Relaxed surfaces of CdAlSiAs3 (Cc)

Miller indices refer to the conventional cell with roughly a = 12.0 Å, b = 6.9 Å, c = 6.6 Å, beta = 90.2°. A slab's termination, or an adsorbate's site, needn't be the most stable one. Unless it was free, the lattice is the bulk crystal's, which may come from another functional.

A (110) slab (4 Al, 12 As, 4 Cd and 4 Si atoms), relaxed in r2SCAN with the first 8 atoms held:
24
Lattice="6.6289 0 0 -0.0177 7.0217 0 0 0 24.6281" pbc="T T F"
As 2.633 4.646 11.061
Al 3.334 2.323 11.241
As 5.79 2.201 11.345
Cd 0.009 4.727 11.252
Si 6.586 1.24 13.335
As 2.366 1.375 13.319
Cd 3.323 5.905 13.283
As 5.947 6.03 13.449
As 6.068 2.404 7.128
As 2.314 4.981 7.131
Cd 3.534 2.709 7.652
Si 0.186 4.422 7.835
As 5.609 5.994 9.001
Al 0.013 1.237 9.246
Si 3.196 5.822 9.155
As 2.465 1.023 9.345
As 5.693 2.432 15.17
Si 3.265 2.352 15.32
As 2.445 4.565 15.418
Al 6.593 4.742 15.482
Al 3.722 6.109 16.81
Cd 0.252 0.741 16.93
As 2.786 1.269 17.309
As 5.841 5.487 17.654

A (010) slab (6 Al, 18 As, 6 Cd and 6 Si atoms), relaxed in r2SCAN:
36
Lattice="6.6289 0 0 -0.0354 12.1496 0 0 0 22.8109" pbc="T T F"
As 5.847 3.795 7.034
As 5.654 8.27 7.003
As 6.129 0.062 7.238
Cd 3.591 12.125 7.811
Al 3.656 4.079 7.864
Si 3.605 8.088 7.859
As 2.456 6.14 8.135
Cd 6.41 6.065 8.326
Si 6.456 2.03 8.461
As 2.345 9.919 8.531
Al 6.457 10.102 8.456
As 2.297 2.15 8.61
As 5.598 2.135 10.708
Si 3.181 2.036 10.821
Cd 3.203 6.102 10.781
As 5.676 9.981 10.808
As 5.845 6.141 10.932
Al 3.208 10.125 10.851
As 2.548 0.066 11.879
Cd 6.535 0.027 12.03
As 2.379 3.906 12.003
Al 6.54 4.05 11.96
Si 6.478 8.111 11.99
As 2.266 8.21 12.103
As 5.594 8.225 14.201
As 5.677 3.845 14.28
Si 3.124 8.105 14.35
Al 3.16 4.027 14.355
Cd 3.078 12.14 14.485
As 5.788 0.065 14.676
Al 0.323 10.154 14.947
Si 0.308 2.014 14.952
Cd 0.294 6.05 15
As 2.797 6.136 15.573
As 2.357 2.195 15.808
As 2.515 9.869 15.777

A (110) slab (4 Al, 12 As, 4 Cd and 4 Si atoms), relaxed in r2SCAN with the first 8 atoms held:
24
Lattice="6.6289 0 0 -0.0177 7.0217 0 0 0 24.8501" pbc="T T F"
Cd 3.323 2.373 11.401
As 2.349 4.864 11.437
Si 6.568 4.73 11.453
As 5.947 2.498 11.567
As 5.663 5.934 13.283
Si 3.253 5.854 13.393
As 2.476 1.037 13.547
Al 0.02 1.187 13.493
As 5.681 2.239 6.963
As 2.501 4.548 7.335
Si 3.61 2.597 7.85
Al 0.175 4.105 7.933
As 2.593 1.055 9.139
Cd 6.582 1.256 9.314
Al 3.325 5.756 9.342
As 5.795 5.713 9.443
As 2.671 4.639 15.278
Al 3.296 2.271 15.537
As 5.792 2.199 15.565
Cd 0.036 4.761 15.594
Si 0.314 0.76 17.033
Cd 3.679 6.278 17.144
As 2.382 1.479 17.653
As 6.121 5.908 17.966

A (100) slab (4 Al, 12 As, 4 Cd and 4 Si atoms), relaxed in r2SCAN with the first 8 atoms held:
24
Lattice="6.6289 0 0 0 7.0429 0 0 0 24.4553" pbc="T T F"
As 2.633 2.142 11.165
Cd 0.009 2.348 11.19
Cd 3.323 4.695 11.19
As 5.947 4.901 11.165
Al 3.334 1.133 13.265
Al 0.02 5.91 13.265
As 5.79 1.161 13.422
As 2.476 5.882 13.422
As 2.512 2.26 7.194
As 5.826 4.783 7.194
Al 0.221 2.697 7.852
Al 3.535 4.346 7.852
As 5.64 1.011 9.033
As 2.326 6.032 9.033
Si 3.241 1.171 9.169
Si 6.556 5.872 9.169
As 2.392 2.449 15.116
As 5.706 4.594 15.116
Si 6.598 2.387 15.33
Si 3.283 4.656 15.33
Cd 3.729 0.792 16.865
Cd 0.415 6.251 16.865
As 6.131 1.6 17.43
As 2.816 5.443 17.43

A (310) slab (6 Al, 18 As, 6 Cd and 6 Si atoms), relaxed in r2SCAN with the first 12 atoms held:
36
Lattice="6.6289 0 0 -0.0177 12.1864 0 0 0 22.8698" pbc="T T F"
As 2.633 7.985 10.701
As 2.366 0.176 10.781
Cd 0.009 8.151 10.826
Si 6.586 0.067 10.862
Al 0.02 4.1 10.889
As 2.476 3.997 11.011
As 5.681 2.025 11.845
Si 3.271 2.01 11.98
Al 3.334 6.063 12.018
Cd 3.323 10.186 11.996
As 5.947 10.377 12.077
As 5.79 6.01 12.169
As 2.954 1.83 6.794
As 2.412 6.246 7.221
As 2.578 10.09 7.347
Cd 0.577 2.054 7.666
Si 0.301 6.178 8.034
Al 0.311 10.114 8.066
As 5.624 8.084 8.201
Al 3.267 0.08 8.412
Cd 3.211 3.897 8.394
As 5.888 4.226 8.534
Si 3.192 8.104 8.455
As 5.77 12.147 8.645
As 2.633 1.898 14.225
As 2.373 6.248 14.328
Si 6.542 6.113 14.407
Cd 6.572 2.081 14.471
Al 6.552 10.335 14.454
As 2.425 10.187 14.637
Si 3.526 8.207 14.732
Al 3.866 12.141 14.971
Cd 3.862 4.066 15.08
As 5.712 8.145 15.394
As 6.281 4.363 15.876
As 5.965 12.12 15.968
